Relaxed crystal structures

Pd6Se (Pnma), relaxed in r2SCAN:
{"group": "Pnma", "cell": {"a": 9.725, "b": 8.847, "c": 5.188}, "sites": [["Pd", "4c", 0.0065, 0.25, 0.1938], ["Pd", "4c", 0.2754, 0.25, 0.9676], ["Pd", "8d", 0.0213, 0.5702, 0.2492], ["Pd", "8d", 0.2275, 0.5595, 0.88], ["Se", "4c", 0.1391, 0.25, 0.5873]]}

Y3TiPd12 (Im-3m), relaxed in r2SCAN:
{"group": "Im-3m", "cell": {"a": 8.092}, "sites": [["Ti", "2a", 0, 0, 0], ["Y", "6b", 0, 0.5, 0.5], ["Pd", "24h", 0, 0.2438, 0.2438]]}

Y3VPd12 (Im-3m), relaxed in r2SCAN:
{"group": "Im-3m", "cell": {"a": 8.089}, "sites": [["V", "2a", 0, 0, 0], ["Y", "6b", 0, 0.5, 0.5], ["Pd", "24h", 0, 0.2438, 0.2438]]}

Y4CoPd11 (I4/mmm), relaxed in r2SCAN:
{"group": "I4/mmm", "cell": {"a": 8.228, "c": 8.065}, "sites": [["Co", "2a", 0, 0, 0], ["Pd", "2b", 0, 0, 0.5], ["Pd", "4c", 0, 0.5, 0], ["Y", "8h", 0.2546, 0.2546, 0], ["Pd", "16n", 0, 0.2476, 0.243]]}

CaNiPd2 (P4/mmm), relaxed in PBEsol:
{"group": "P4/mmm", "cell": {"a": 4.035, "c": 3.841}, "sites": [["Ca", "1a", 0, 0, 0], ["Ni", "1c", 0.5, 0.5, 0], ["Pd", "2e", 0, 0.5, 0.5]]}

CaLa3NiPd11 (Fmm2), relaxed in r2SCAN:
{"group": "Fmm2", "cell": {"a": 8.308, "b": 11.746, "c": 11.76}, "sites": [["Ni", "4a", 0, 0, 0], ["Pd", "4a", 0, 0, 0.4958], ["Pd", "8c", 0, 0.2475, 0.2474], ["Ca", "4a", 0, 0, 0.2479], ["La", "4a", 0, 0, 0.7487], ["La", "8c", 0, 0.248, -0.0024], ["Pd", "16e", 0.2434, 0.1219, 0.1215], ["Pd", "16e", 0.2494, 0.1227, 0.8723]]}

NiPd2Cd (P4/mmm), relaxed in PBEsol:
{"group": "P4/mmm", "cell": {"a": 3.976, "c": 3.676}, "sites": [["Cd", "1a", 0, 0, 0], ["Ni", "1c", 0.5, 0.5, 0], ["Pd", "2e", 0, 0.5, 0.5]]}

NiPd2Ag (P4/mmm), relaxed in r2SCAN:
{"group": "P4/mmm", "cell": {"a": 3.93, "c": 3.785}, "sites": [["Ag", "1a", 0, 0, 0], ["Ni", "1c", 0.5, 0.5, 0], ["Pd", "2e", 0, 0.5, 0.5]]}

NiPd2Zn (P4/mmm), relaxed in r2SCAN:
{"group": "P4/mmm", "cell": {"a": 4.245, "c": 2.968}, "sites": [["Zn", "1a", 0, 0, 0], ["Ni", "1c", 0.5, 0.5, 0], ["Pd", "2e", 0, 0.5, 0.5]]}

Ni3Pd4Ga (Im-3m), relaxed in PBEsol:
{"group": "Im-3m", "cell": {"a": 5.904}, "sites": [["Ga", "2a", 0, 0, 0], ["Ni", "6b", 0, 0.5, 0.5], ["Pd", "8c", 0.25, 0.25, 0.25]]}

NiPd2Zn (Fm-3m), relaxed in r2SCAN:
{"group": "Fm-3m", "cell": {"a": 5.991}, "sites": [["Zn", "4a", 0, 0, 0], ["Ni", "4b", 0.5, 0.5, 0.5], ["Pd", "8c", 0.25, 0.25, 0.25]]}

LiNiPd2 (P4/mmm), relaxed in PBEsol:
{"group": "P4/mmm", "cell": {"a": 4.241, "c": 2.787}, "sites": [["Li", "1a", 0, 0, 0], ["Ni", "1c", 0.5, 0.5, 0], ["Pd", "2e", 0, 0.5, 0.5]]}

MgNiPd2 (P4/mmm), relaxed in r2SCAN:
{"group": "P4/mmm", "cell": {"a": 4.286, "c": 3.053}, "sites": [["Mg", "1a", 0, 0, 0], ["Ni", "1c", 0.5, 0.5, 0], ["Pd", "2e", 0, 0.5, 0.5]]}

NiPd2Zn (P4/mmm), relaxed in r2SCAN:
{"group": "P4/mmm", "cell": {"a": 3.022, "c": 5.874}, "sites": [["Zn", "1a", 0, 0, 0], ["Ni", "1b", 0, 0, 0.5], ["Pd", "2h", 0.5, 0.5, 0.254]]}

NiPd2Zn (I4/mmm), relaxed in r2SCAN:
{"group": "I4/mmm", "cell": {"a": 4.219, "c": 12.039}, "sites": [["Ni", "4e", 0, 0, 0.1228], ["Zn", "4e", 0, 0, 0.3736], ["Pd", "4c", 0, 0.5, 0], ["Pd", "4d", 0, 0.5, 0.25]]}
